Relaxed structures from a DFT study of these cases:
- dicarbonyl(cyclopentadienyl)(ethyl)ruthenium adsorbed on Cu2O(100) with 5.6 bridging OH per nm² (a model of copper's native oxide)
- the reaction RuCpEt(CO)2 → Ru(C5H5)(CO)2* + Et* (RuCpEt(CO)2 = dicarbonyl(cyclopentadienyl)(ethyl)ruthenium) on Cu2O(100) with 5.6 bridging OH per nm² (a model of copper's native oxide)
- the reaction O-H* + RuCpEt(CO)2 → O-RuEt(CO)2* + CpH (RuCpEt(CO)2 = dicarbonyl(cyclopentadienyl)(ethyl)ruthenium) on Cu2O(100) with 5.6 bridging OH per nm² (a model of copper's native oxide)
- the reaction RuCpEt(CO)2 → C9H9O2Ru* + H* (by C-H scission; RuCpEt(CO)2 = dicarbonyl(cyclopentadienyl)(ethyl)ruthenium) on Cu2O(100) with 5.6 bridging OH per nm² (a model of copper's native oxide)
- the reaction O-H* + RuCpEt(CO)2 → O-Ru(C5H5)(CO)2* + C2H6 (RuCpEt(CO)2 = dicarbonyl(cyclopentadienyl)(ethyl)ruthenium) on Cu2O(100) with 5.6 bridging OH per nm² (a model of copper's native oxide)
- the reaction RuCpEt(CO)2 → Ru(C5H5)Et(CO)* + CO (RuCpEt(CO)2 = dicarbonyl(cyclopentadienyl)(ethyl)ruthenium) on Cu2O(100) with 5.6 bridging OH per nm² (a model of copper's native oxide)

They can include metastable forms and reference structures, such as a clean host or a free molecule. Learned potentials proposed many of the starting structures, and made any amorphous part.

A slab (C8Cu64H26O41Ru), relaxed in r2SCAN+rVV10 with the first 56 atoms held:
140
Lattice="11.9648 0 0 0 11.9648 0 0 0 30" pbc="T T F"
H 2.984 0.804 6.008
H 8.967 0.816 6.012
H 5.975 3.802 6.002
H 11.955 3.81 6.005
H 2.991 6.791 6.003
H 8.97 6.787 6
H -0.001 9.783 6.015
H 5.982 9.79 6.003
O 5.976 2.989 6.521
O 11.957 2.994 6.521
O 2.989 5.976 6.522
O 8.971 5.975 6.521
O 5.98 8.975 6.521
O 11.962 8.967 6.53
O 2.984 11.954 6.526
O 8.966 11.963 6.525
Cu 1.565 0.014 7.71
Cu 4.402 0.014 7.711
Cu 7.549 0.019 7.712
Cu 10.384 0.017 7.71
Cu 1.411 3.013 7.706
Cu 4.558 3.011 7.706
Cu 7.394 3.013 7.707
Cu 10.54 3.014 7.707
Cu 1.57 6.001 7.706
Cu 4.406 5.999 7.708
Cu 7.552 5.999 7.706
Cu 10.388 6.001 7.708
Cu 1.416 8.988 7.714
Cu 4.563 8.997 7.706
Cu 7.397 8.995 7.708
Cu 10.542 8.988 7.713
O 5.975 0.001 8.656
O 2.984 2.988 8.651
O 8.967 2.99 8.653
O 5.98 5.982 8.652
O 11.962 5.983 8.652
O 2.992 8.972 8.655
O 8.968 8.971 8.656
O 11.957 11.963 8.655
Cu 2.983 1.487 9.714
Cu 5.978 1.505 9.71
Cu 8.969 1.488 9.714
Cu 11.958 1.503 9.708
Cu 2.985 4.491 9.708
Cu 5.98 4.481 9.716
Cu 8.97 4.493 9.71
Cu 11.96 4.482 9.714
Cu 2.989 7.469 9.715
Cu 5.978 7.486 9.708
Cu 8.969 7.469 9.718
Cu 11.961 7.485 9.71
Cu 2.986 10.476 9.71
Cu 5.977 10.464 9.718
Cu 8.969 10.476 9.71
Cu 11.958 10.46 9.715
O 5.932 2.991 10.793
O 11.943 2.988 10.786
O 3.003 5.979 10.787
O 9.005 5.978 10.794
O 0.013 8.968 10.788
O 5.966 8.971 10.793
O 3.006 11.962 10.786
O 8.972 11.962 10.793
Cu 7.436 2.986 11.848
Cu 10.438 2.979 11.844
Cu 7.478 8.971 11.841
Cu 4.485 0.006 11.875
Cu 7.48 0.007 11.87
Cu 1.452 2.992 11.883
Cu 4.443 2.994 11.876
Cu 1.55 5.953 11.91
Cu 4.489 5.991 11.868
Cu 7.504 5.979 11.856
Cu 10.508 5.954 11.863
Cu 1.491 8.965 11.881
Cu 4.486 8.982 11.884
Cu 10.48 8.957 11.853
Cu 10.475 11.945 11.857
Cu 1.526 11.957 11.867
O 5.981 0.019 12.941
O 2.945 3.025 12.949
O 8.936 2.974 12.907
O 0.041 5.915 12.942
O 6 5.997 12.918
O 2.985 8.989 12.95
O 8.977 8.97 12.907
O 0.023 11.932 12.912
Cu 3.115 4.645 13.818
Cu 11.874 7.523 13.825
Cu 3.019 1.444 13.88
Cu 8.954 1.401 13.86
Cu 11.828 1.514 13.878
Cu 6.003 1.596 13.883
Cu 11.8 4.335 13.863
Cu 6.04 4.424 13.865
Cu 8.963 4.549 13.858
Cu 3.153 7.449 13.929
Cu 9.005 7.392 13.855
Cu 6.118 7.572 13.859
Cu 6.097 10.407 13.872
Cu 11.924 10.374 13.875
Cu 8.985 10.545 13.855
Cu 3.047 10.577 13.87
O 11.549 2.918 15.031
O 8.935 5.973 15.03
O 11.771 8.942 15.014
O 3.024 0.024 15.065
O 6.006 3.019 15.066
O 3.388 6.014 15.107
O 6.213 8.985 15.055
O 8.92 11.952 15.055
H 4.319 5.948 15.364
H 7.089 8.991 15.464
H 3.836 0.044 15.586
H 9.725 -0.001 15.588
H 6.823 3.014 15.58
H 9.734 5.955 15.579
H 0.584 8.82 15.581
H 0.225 2.941 15.752
H 2.01 3.714 15.958
H 3.738 3.652 16.264
H 2.153 9.914 16.392
O 11.488 5.834 16.491
C 0.633 6.21 16.54
H 4.603 8.853 16.533
C 2.763 3.679 16.759
Ru 2.312 6.797 16.885
C 2.461 9.131 17.073
C 3.777 8.619 17.195
H 2.648 2.714 17.269
C 2.617 4.843 17.726
C 1.668 8.49 18.08
H 3.515 4.917 18.347
C 3.835 7.724 18.291
H 0.622 8.673 18.273
H 1.78 4.656 18.402
H 4.713 7.199 18.635
C 2.517 7.627 18.85
H 2.23 7.066 19.726

A slab (C8Cu64H26O41Ru), relaxed in r2SCAN+rVV10 with the first 56 atoms held:
140
Lattice="11.9648 0 0 0 11.9648 0 0 0 30" pbc="T T F"
H 2.984 0.804 6.008
H 8.967 0.816 6.012
H 5.975 3.802 6.002
H 11.955 3.81 6.005
H 2.991 6.791 6.003
H 8.97 6.787 6
H -0.001 9.783 6.015
H 5.982 9.79 6.003
O 5.976 2.989 6.521
O 11.957 2.994 6.521
O 2.989 5.976 6.522
O 8.971 5.975 6.521
O 5.98 8.975 6.521
O 11.962 8.967 6.53
O 2.984 11.954 6.526
O 8.966 11.963 6.525
Cu 1.565 0.014 7.71
Cu 4.402 0.014 7.711
Cu 7.549 0.019 7.712
Cu 10.384 0.017 7.71
Cu 1.411 3.013 7.706
Cu 4.558 3.011 7.706
Cu 7.394 3.013 7.707
Cu 10.54 3.014 7.707
Cu 1.57 6.001 7.706
Cu 4.406 5.999 7.708
Cu 7.552 5.999 7.706
Cu 10.388 6.001 7.708
Cu 1.416 8.988 7.714
Cu 4.563 8.997 7.706
Cu 7.397 8.995 7.708
Cu 10.542 8.988 7.713
O 5.975 0.001 8.656
O 2.984 2.988 8.651
O 8.967 2.99 8.653
O 5.98 5.982 8.652
O 11.962 5.983 8.652
O 2.992 8.972 8.655
O 8.968 8.971 8.656
O 11.957 11.963 8.655
Cu 2.983 1.487 9.714
Cu 5.978 1.505 9.71
Cu 8.969 1.488 9.714
Cu 11.958 1.503 9.708
Cu 2.985 4.491 9.708
Cu 5.98 4.481 9.716
Cu 8.97 4.493 9.71
Cu 11.96 4.482 9.714
Cu 2.989 7.469 9.715
Cu 5.978 7.486 9.708
Cu 8.969 7.469 9.718
Cu 11.961 7.485 9.71
Cu 2.986 10.476 9.71
Cu 5.977 10.464 9.718
Cu 8.969 10.476 9.71
Cu 11.958 10.46 9.715
O 5.94 2.991 10.794
O 11.941 2.988 10.785
O 3.016 5.978 10.788
O 8.987 5.978 10.794
O 0.001 8.969 10.788
O 5.976 8.971 10.792
O 3 11.963 10.788
O 8.974 11.962 10.792
Cu 10.439 2.981 11.848
Cu 7.481 8.968 11.849
Cu 4.484 0.005 11.871
Cu 7.483 0.006 11.87
Cu 1.456 2.989 11.875
Cu 4.45 2.992 11.875
Cu 7.439 2.987 11.858
Cu 1.552 5.965 11.892
Cu 4.5 5.989 11.871
Cu 7.497 5.974 11.87
Cu 10.496 5.96 11.853
Cu 1.485 8.973 11.872
Cu 4.492 8.99 11.876
Cu 10.472 8.955 11.858
Cu 10.473 11.941 11.862
Cu 1.52 11.951 11.87
O 5.982 0.015 12.936
O 2.949 3.015 12.943
O 8.94 2.978 12.914
O 0.037 5.936 12.916
O 5.998 5.989 12.939
O 2.986 9.01 12.932
O 8.974 8.963 12.922
O 0.018 11.917 12.919
Cu 11.851 4.356 13.842
Cu 3.084 4.621 13.835
Cu 11.874 7.527 13.828
Cu 3.005 1.439 13.884
Cu 8.967 1.405 13.864
Cu 11.877 1.512 13.871
Cu 5.988 1.587 13.886
Cu 6.018 4.413 13.881
Cu 8.984 4.546 13.873
Cu 9.018 7.386 13.871
Cu 3.138 7.464 13.901
Cu 6.116 7.57 13.869
Cu 6.098 10.406 13.873
Cu 11.924 10.36 13.886
Cu 8.992 10.543 13.862
Cu 3.042 10.588 13.868
O 11.661 2.936 15.01
O 8.97 5.967 15.047
O 11.776 8.931 15.031
O 3.015 0.024 15.075
O 5.955 3.004 15.074
O 3.362 6.025 15.071
O 6.208 8.987 15.06
O 8.939 11.955 15.057
H 4.295 5.941 15.324
H 7.083 8.993 15.471
H 3.832 0.046 15.59
H 9.747 0.002 15.585
H 6.755 2.999 15.614
H 9.773 5.949 15.591
H 0.595 8.803 15.589
H 0.382 2.975 15.689
H 2.296 3.649 15.941
H 2.159 9.888 16.355
O 11.521 5.812 16.557
C 0.677 6.151 16.605
H 4.619 8.854 16.589
Ru 2.35 6.787 16.892
C 2.326 3.644 17.041
C 2.452 9.115 17.053
C 3.776 8.622 17.229
H 2.842 2.72 17.329
H 4.086 4.847 17.283
H 1.3 3.583 17.418
C 3.026 4.881 17.572
C 1.64 8.488 18.048
H 0.584 8.656 18.203
C 3.807 7.757 18.344
H 2.998 4.882 18.664
H 4.676 7.236 18.717
C 2.473 7.644 18.858
H 2.165 7.099 19.736

A slab (Cu64H16O40), relaxed in r2SCAN+rVV10 with the first 56 atoms held:
120
Lattice="11.9648 0 0 0 11.9648 0 0 0 30" pbc="T T F"
H 2.984 0.804 6.008
H 8.967 0.816 6.012
H 5.975 3.802 6.002
H 11.955 3.81 6.005
H 2.991 6.791 6.003
H 8.97 6.787 6
H -0.001 9.783 6.015
H 5.982 9.79 6.003
O 5.976 2.989 6.521
O 11.957 2.994 6.521
O 2.989 5.976 6.522
O 8.971 5.975 6.521
O 5.98 8.975 6.521
O 11.962 8.967 6.53
O 2.984 11.954 6.526
O 8.966 11.963 6.525
Cu 1.565 0.014 7.71
Cu 4.402 0.014 7.711
Cu 7.549 0.019 7.712
Cu 10.384 0.017 7.71
Cu 1.411 3.013 7.706
Cu 4.558 3.011 7.706
Cu 7.394 3.013 7.707
Cu 10.54 3.014 7.707
Cu 1.57 6.001 7.706
Cu 4.406 5.999 7.708
Cu 7.552 5.999 7.706
Cu 10.388 6.001 7.708
Cu 1.416 8.988 7.714
Cu 4.563 8.997 7.706
Cu 7.397 8.995 7.708
Cu 10.542 8.988 7.713
O 5.975 0.001 8.656
O 2.984 2.988 8.651
O 8.967 2.99 8.653
O 5.98 5.982 8.652
O 11.962 5.983 8.652
O 2.992 8.972 8.655
O 8.968 8.971 8.656
O 11.957 11.963 8.655
Cu 2.983 1.487 9.714
Cu 5.978 1.505 9.71
Cu 8.969 1.488 9.714
Cu 11.958 1.503 9.708
Cu 2.985 4.491 9.708
Cu 5.98 4.481 9.716
Cu 8.97 4.493 9.71
Cu 11.96 4.482 9.714
Cu 2.989 7.469 9.715
Cu 5.978 7.486 9.708
Cu 8.969 7.469 9.718
Cu 11.961 7.485 9.71
Cu 2.986 10.476 9.71
Cu 5.977 10.464 9.718
Cu 8.969 10.476 9.71
Cu 11.958 10.46 9.715
O -0.001 2.99 10.788
O 5.98 2.99 10.789
O 2.992 5.977 10.789
O 8.973 5.977 10.793
O 5.974 8.971 10.792
O 11.956 8.97 10.793
O 2.989 11.962 10.791
O 8.973 11.962 10.791
Cu 10.469 0.002 11.861
Cu 1.493 2.985 11.861
Cu 4.493 2.985 11.866
Cu 7.474 2.984 11.859
Cu 10.476 2.984 11.866
Cu 1.505 5.973 11.87
Cu 4.484 5.98 11.866
Cu 7.485 5.974 11.87
Cu 10.47 5.968 11.861
Cu 1.484 8.968 11.867
Cu 4.483 8.966 11.869
Cu 7.463 8.967 11.872
Cu 10.461 8.966 11.864
Cu 1.503 11.959 11.872
Cu 4.482 11.954 11.867
Cu 7.485 11.956 11.868
O 0.001 0.004 12.93
O 2.994 2.982 12.924
O 8.972 2.982 12.924
O 0.003 5.962 12.929
O 5.985 5.978 12.93
O 2.982 8.966 12.93
O 8.963 8.966 12.936
O 5.986 11.952 12.928
Cu 3.01 1.415 13.876
Cu 8.992 1.406 13.865
Cu 0.03 1.575 13.881
Cu 6.004 1.561 13.872
Cu 0.03 4.392 13.88
Cu 6.006 4.403 13.874
Cu 3.011 4.552 13.874
Cu 8.991 4.558 13.867
Cu 2.993 7.394 13.878
Cu 9.012 7.392 13.882
Cu 0.016 7.538 13.87
Cu 5.979 7.551 13.876
Cu 0.014 10.391 13.87
Cu 5.98 10.381 13.876
Cu 2.995 10.537 13.878
Cu 9.011 10.538 13.883
O 0.077 8.965 15.042
O 0 2.983 15.077
O 5.984 2.982 15.055
O 2.963 5.969 15.053
O 8.999 5.97 15.064
O 5.945 8.966 15.063
O 2.962 11.963 15.054
O 8.998 11.96 15.065
H 9.825 0.025 15.563
H 0.812 2.984 15.6
H 6.792 2.98 15.582
H 9.827 5.939 15.56
H 3.757 5.976 15.601
H 6.751 8.965 15.593
H 11.264 8.965 15.611
H 3.755 11.955 15.604

A slab (C7Cu64H20O42Ru), relaxed in r2SCAN+rVV10 with the first 56 atoms held:
134
Lattice="11.9648 0 0 0 11.9648 0 0 0 30" pbc="T T F"
H 2.984 0.804 6.008
H 8.967 0.816 6.012
H 5.975 3.802 6.002
H 11.955 3.81 6.005
H 2.991 6.791 6.003
H 8.97 6.787 6
H -0.001 9.783 6.015
H 5.982 9.79 6.003
O 5.976 2.989 6.521
O 11.957 2.994 6.521
O 2.989 5.976 6.522
O 8.971 5.975 6.521
O 5.98 8.975 6.521
O 11.962 8.967 6.53
O 2.984 11.954 6.526
O 8.966 11.963 6.525
Cu 1.565 0.014 7.71
Cu 4.402 0.014 7.711
Cu 7.549 0.019 7.712
Cu 10.384 0.017 7.71
Cu 1.411 3.013 7.706
Cu 4.558 3.011 7.706
Cu 7.394 3.013 7.707
Cu 10.54 3.014 7.707
Cu 1.57 6.001 7.706
Cu 4.406 5.999 7.708
Cu 7.552 5.999 7.706
Cu 10.388 6.001 7.708
Cu 1.416 8.988 7.714
Cu 4.563 8.997 7.706
Cu 7.397 8.995 7.708
Cu 10.542 8.988 7.713
O 5.975 0.001 8.656
O 2.984 2.988 8.651
O 8.967 2.99 8.653
O 5.98 5.982 8.652
O 11.962 5.983 8.652
O 2.992 8.972 8.655
O 8.968 8.971 8.656
O 11.957 11.963 8.655
Cu 2.983 1.487 9.714
Cu 5.978 1.505 9.71
Cu 8.969 1.488 9.714
Cu 11.958 1.503 9.708
Cu 2.985 4.491 9.708
Cu 5.98 4.481 9.716
Cu 8.97 4.493 9.71
Cu 11.96 4.482 9.714
Cu 2.989 7.469 9.715
Cu 5.978 7.486 9.708
Cu 8.969 7.469 9.718
Cu 11.961 7.485 9.71
Cu 2.986 10.476 9.71
Cu 5.977 10.464 9.718
Cu 8.969 10.476 9.71
Cu 11.958 10.46 9.715
O 0.01 2.99 10.789
O 5.956 2.99 10.79
O 2.979 5.977 10.792
O 8.967 5.977 10.793
O 6.002 8.971 10.791
O 11.951 8.971 10.79
O 3.015 11.963 10.79
O 8.975 11.961 10.787
Cu 10.479 0.019 11.844
Cu 7.459 2.98 11.843
Cu 1.498 8.969 11.837
Cu 1.528 0.021 11.868
Cu 1.499 3.001 11.869
Cu 4.479 3.005 11.881
Cu 10.479 2.986 11.857
Cu 1.492 5.963 11.878
Cu 4.47 5.987 11.87
Cu 7.481 5.979 11.873
Cu 10.46 5.956 11.866
Cu 4.506 8.958 11.857
Cu 7.486 8.951 11.878
Cu 10.472 8.952 11.885
Cu 7.502 11.948 11.882
Cu 4.511 11.952 11.861
O 0.014 0.067 12.907
O 8.963 2.965 12.896
O 11.953 5.935 12.939
O 5.976 5.988 12.929
O 2.997 8.958 12.899
O 6.003 11.95 12.942
O 2.987 3.016 12.954
O 8.975 8.93 12.957
Cu 0.079 7.543 13.831
Cu 0.074 10.444 13.829
Cu 3.071 10.533 13.84
Cu 9.085 10.539 13.842
Cu 3.085 1.425 13.864
Cu 9.05 1.404 13.854
Cu 0.077 1.6 13.907
Cu 6.04 1.568 13.872
Cu 0.045 4.374 13.901
Cu 6.024 4.414 13.871
Cu 8.992 4.526 13.858
Cu 3.004 4.591 13.9
Cu 9.067 7.339 13.88
Cu 2.973 7.409 13.89
Cu 5.998 7.552 13.89
Cu 6.02 10.374 13.886
O 0.33 8.999 14.876
O 3.18 11.956 15.034
O 9.172 11.957 15.043
O 0.071 2.984 15.128
O 6.041 2.991 15.053
O 9.032 5.919 15.071
O 2.99 6.002 15.098
O 5.987 8.965 15.078
H 4.06 11.951 15.434
H 10.075 11.96 15.388
H 6.873 3 15.543
H 0.911 3.019 15.603
H 9.86 5.837 15.559
H 3.831 6.012 15.573
H 6.8 8.959 15.601
H 1.619 11.328 16.349
C 9.759 9.011 16.586
O 8.608 9.011 16.682
Ru 11.601 9.057 16.822
C 11.633 7.208 16.919
O 11.626 6.064 17.05
C 1.098 10.85 17.17
H 11.192 0.08 17.358
H 2.505 9.203 17.705
C 11.789 11.201 17.668
C 1.564 9.705 17.869
C 11.446 10.261 18.701
C 0.562 9.349 18.83
H 10.546 10.27 19.296
H 0.618 8.533 19.534

A slab (C7Cu64H20O42Ru), relaxed in r2SCAN+rVV10 with the first 56 atoms held:
134
Lattice="11.9648 0 0 0 11.9648 0 0 0 30" pbc="T T F"
H 2.984 0.804 6.008
H 8.967 0.816 6.012
H 5.975 3.802 6.002
H 11.955 3.81 6.005
H 2.991 6.791 6.003
H 8.97 6.787 6
H -0.001 9.783 6.015
H 5.982 9.79 6.003
O 5.976 2.989 6.521
O 11.957 2.994 6.521
O 2.989 5.976 6.522
O 8.971 5.975 6.521
O 5.98 8.975 6.521
O 11.962 8.967 6.53
O 2.984 11.954 6.526
O 8.966 11.963 6.525
Cu 1.565 0.014 7.71
Cu 4.402 0.014 7.711
Cu 7.549 0.019 7.712
Cu 10.384 0.017 7.71
Cu 1.411 3.013 7.706
Cu 4.558 3.011 7.706
Cu 7.394 3.013 7.707
Cu 10.54 3.014 7.707
Cu 1.57 6.001 7.706
Cu 4.406 5.999 7.708
Cu 7.552 5.999 7.706
Cu 10.388 6.001 7.708
Cu 1.416 8.988 7.714
Cu 4.563 8.997 7.706
Cu 7.397 8.995 7.708
Cu 10.542 8.988 7.713
O 5.975 0.001 8.656
O 2.984 2.988 8.651
O 8.967 2.99 8.653
O 5.98 5.982 8.652
O 11.962 5.983 8.652
O 2.992 8.972 8.655
O 8.968 8.971 8.656
O 11.957 11.963 8.655
Cu 2.983 1.487 9.714
Cu 5.978 1.505 9.71
Cu 8.969 1.488 9.714
Cu 11.958 1.503 9.708
Cu 2.985 4.491 9.708
Cu 5.98 4.481 9.716
Cu 8.97 4.493 9.71
Cu 11.96 4.482 9.714
Cu 2.989 7.469 9.715
Cu 5.978 7.486 9.708
Cu 8.969 7.469 9.718
Cu 11.961 7.485 9.71
Cu 2.986 10.476 9.71
Cu 5.977 10.464 9.718
Cu 8.969 10.476 9.71
Cu 11.958 10.46 9.715
O 0.01 2.989 10.788
O 5.975 2.99 10.792
O 2.985 5.977 10.789
O 8.97 5.977 10.792
O 6.003 8.971 10.794
O 11.947 8.971 10.787
O 2.985 11.962 10.791
O 8.959 11.961 10.789
Cu 1.489 8.969 11.84
Cu 4.499 8.957 11.85
Cu 1.494 0.022 11.868
Cu 10.442 0.021 11.871
Cu 1.499 2.998 11.868
Cu 4.491 3.004 11.876
Cu 7.476 2.984 11.851
Cu 10.486 2.979 11.864
Cu 1.498 5.961 11.872
Cu 4.477 5.98 11.864
Cu 7.489 5.979 11.878
Cu 10.467 5.954 11.86
Cu 7.487 8.951 11.884
Cu 10.471 8.965 11.886
Cu 4.481 11.959 11.861
Cu 7.473 11.951 11.868
O 11.949 0.072 12.916
O 2.994 3.012 12.942
O 8.978 2.961 12.912
O 11.961 5.926 12.93
O 5.981 5.98 12.926
O 2.99 8.955 12.896
O 5.976 11.962 12.937
O 8.978 8.946 12.962
Cu 0.041 7.528 13.835
Cu 0.018 10.434 13.812
Cu 3.042 10.531 13.835
Cu 3.061 1.426 13.859
Cu 8.936 1.402 13.879
Cu 0.033 1.606 13.913
Cu 6.027 1.576 13.879
Cu 0.026 4.376 13.907
Cu 6.009 4.408 13.87
Cu 9.019 4.528 13.866
Cu 2.994 4.582 13.895
Cu 2.959 7.404 13.882
Cu 9.104 7.353 13.88
Cu 5.938 7.553 13.87
Cu 5.965 10.382 13.878
Cu 8.994 10.557 13.856
O 0.249 8.992 14.871
O 3.129 11.956 15.027
O 0.01 2.989 15.134
O 6.034 2.995 15.068
O 9.068 5.929 15.069
O 2.956 5.995 15.087
O 5.895 8.966 15.058
O 8.917 11.961 15.084
H 6.878 3.027 15.537
H 3.996 11.946 15.452
H 8.04 11.927 15.49
H 0.832 3.012 15.639
H 9.898 5.851 15.557
H 3.781 6.01 15.588
H 6.696 8.937 15.598
H 1.409 11.434 16.205
C 9.588 9.002 16.494
O 8.435 8.977 16.614
H 10.832 0.169 16.756
Ru 11.411 9.178 16.769
C 11.564 7.343 17.021
C 0.805 11.058 17.02
O 11.623 6.213 17.226
C 11.43 11.416 17.3
C 1.215 10.049 17.928
H 2.185 9.577 17.955
C 10.999 10.624 18.418
C 0.111 9.784 18.807
H 10.03 10.669 18.891
H 0.104 9.083 19.627

A slab (C4Cu64H20O42Ru), relaxed in r2SCAN+rVV10 with the first 56 atoms held:
131
Lattice="11.9648 0 0 0 11.9648 0 0 0 30" pbc="T T F"
H 2.984 0.804 6.008
H 8.967 0.816 6.012
H 5.975 3.802 6.002
H 11.955 3.81 6.005
H 2.991 6.791 6.003
H 8.97 6.787 6
H 5.982 9.79 6.003
H 11.963 9.783 6.015
O 5.976 2.989 6.521
O 11.957 2.994 6.521
O 2.989 5.976 6.522
O 8.971 5.975 6.521
O 5.98 8.975 6.521
O 11.962 8.967 6.53
O 2.984 11.954 6.526
O 8.966 11.963 6.525
Cu 1.565 0.014 7.71
Cu 4.402 0.014 7.711
Cu 7.549 0.019 7.712
Cu 10.384 0.017 7.71
Cu 1.411 3.013 7.706
Cu 4.558 3.011 7.706
Cu 7.394 3.013 7.707
Cu 10.54 3.014 7.707
Cu 1.57 6.001 7.707
Cu 4.406 5.999 7.709
Cu 7.552 5.999 7.706
Cu 10.388 6.001 7.708
Cu 1.416 8.988 7.714
Cu 4.563 8.997 7.707
Cu 7.397 8.995 7.708
Cu 10.542 8.988 7.713
O 5.975 0.001 8.656
O 2.984 2.989 8.651
O 8.967 2.991 8.653
O 5.98 5.982 8.652
O 11.962 5.983 8.652
O 2.992 8.972 8.655
O 8.968 8.971 8.656
O 11.957 11.963 8.655
Cu 2.983 1.487 9.713
Cu 5.978 1.505 9.71
Cu 8.969 1.488 9.714
Cu 11.959 1.503 9.708
Cu 2.985 4.491 9.708
Cu 5.98 4.481 9.716
Cu 8.97 4.493 9.71
Cu 11.96 4.482 9.714
Cu 2.989 7.469 9.715
Cu 5.978 7.486 9.708
Cu 8.969 7.469 9.718
Cu 11.961 7.485 9.71
Cu 2.986 10.476 9.71
Cu 5.977 10.463 9.717
Cu 8.969 10.476 9.71
Cu 11.958 10.46 9.715
O 0.008 2.99 10.793
O 5.953 2.99 10.794
O 2.983 5.978 10.788
O 8.89 5.979 10.787
O 0.005 8.97 10.791
O 6.056 8.971 10.789
O 2.991 11.963 10.789
O 8.971 11.959 10.789
Cu 1.466 5.931 11.824
Cu 10.385 5.934 11.841
Cu 1.544 8.978 11.8
Cu 4.555 8.973 11.843
Cu 4.486 0.001 11.863
Cu 10.462 0.037 11.861
Cu 1.502 0.058 11.865
Cu 1.493 3.015 11.886
Cu 4.475 3.022 11.89
Cu 7.448 2.973 11.864
Cu 10.468 2.986 11.852
Cu 4.448 5.988 11.896
Cu 7.413 5.975 11.882
Cu 7.529 8.961 11.898
Cu 10.498 8.954 11.889
Cu 7.489 11.961 11.874
O 5.987 0.002 12.927
O 11.961 0.105 12.921
O 8.962 2.964 12.908
O 11.906 5.905 12.858
O 3.041 8.979 12.871
O 2.985 3.067 12.969
O 5.935 5.988 12.973
O 9.023 8.932 12.982
Cu 0.135 7.536 13.679
Cu 0.143 10.457 13.777
Cu 3.013 10.554 13.829
Cu 8.996 1.404 13.878
Cu 2.992 1.471 13.878
Cu 5.953 1.569 13.883
Cu 11.942 1.64 13.921
Cu 5.941 4.407 13.905
Cu 11.91 4.404 13.91
Cu 8.845 4.523 13.87
Cu 2.873 4.638 13.922
Cu 2.942 7.433 13.864
Cu 8.883 7.364 13.927
Cu 5.961 7.568 13.907
Cu 5.981 10.402 13.886
Cu 9.036 10.519 13.907
O 0.422 8.976 14.76
O 2.94 0.013 15.01
O 5.876 2.978 15.075
O 11.82 3.026 15.132
O 8.668 5.924 15.058
O 2.712 6.067 15.103
O 5.92 8.995 15.079
O 9 11.954 15.068
H 3.716 0.009 15.584
H 9.809 0.009 15.596
H 6.658 2.981 15.64
H 6.71 8.992 15.633
H 0.611 3.045 15.731
H 9.337 5.855 15.75
H 3.438 6.065 15.739
Ru 0.372 7.817 16.316
H 10.125 9.078 16.321
H 11.888 10.891 16.52
C 11.526 6.318 16.945
C 10.873 9.064 17.126
O 10.907 5.397 17.282
C 11.413 10.452 17.403
H 10.599 11.118 17.719
C 1.334 7.738 17.866
H 10.425 8.623 18.016
H 0.187 10.451 18.206
O 1.968 7.705 18.831
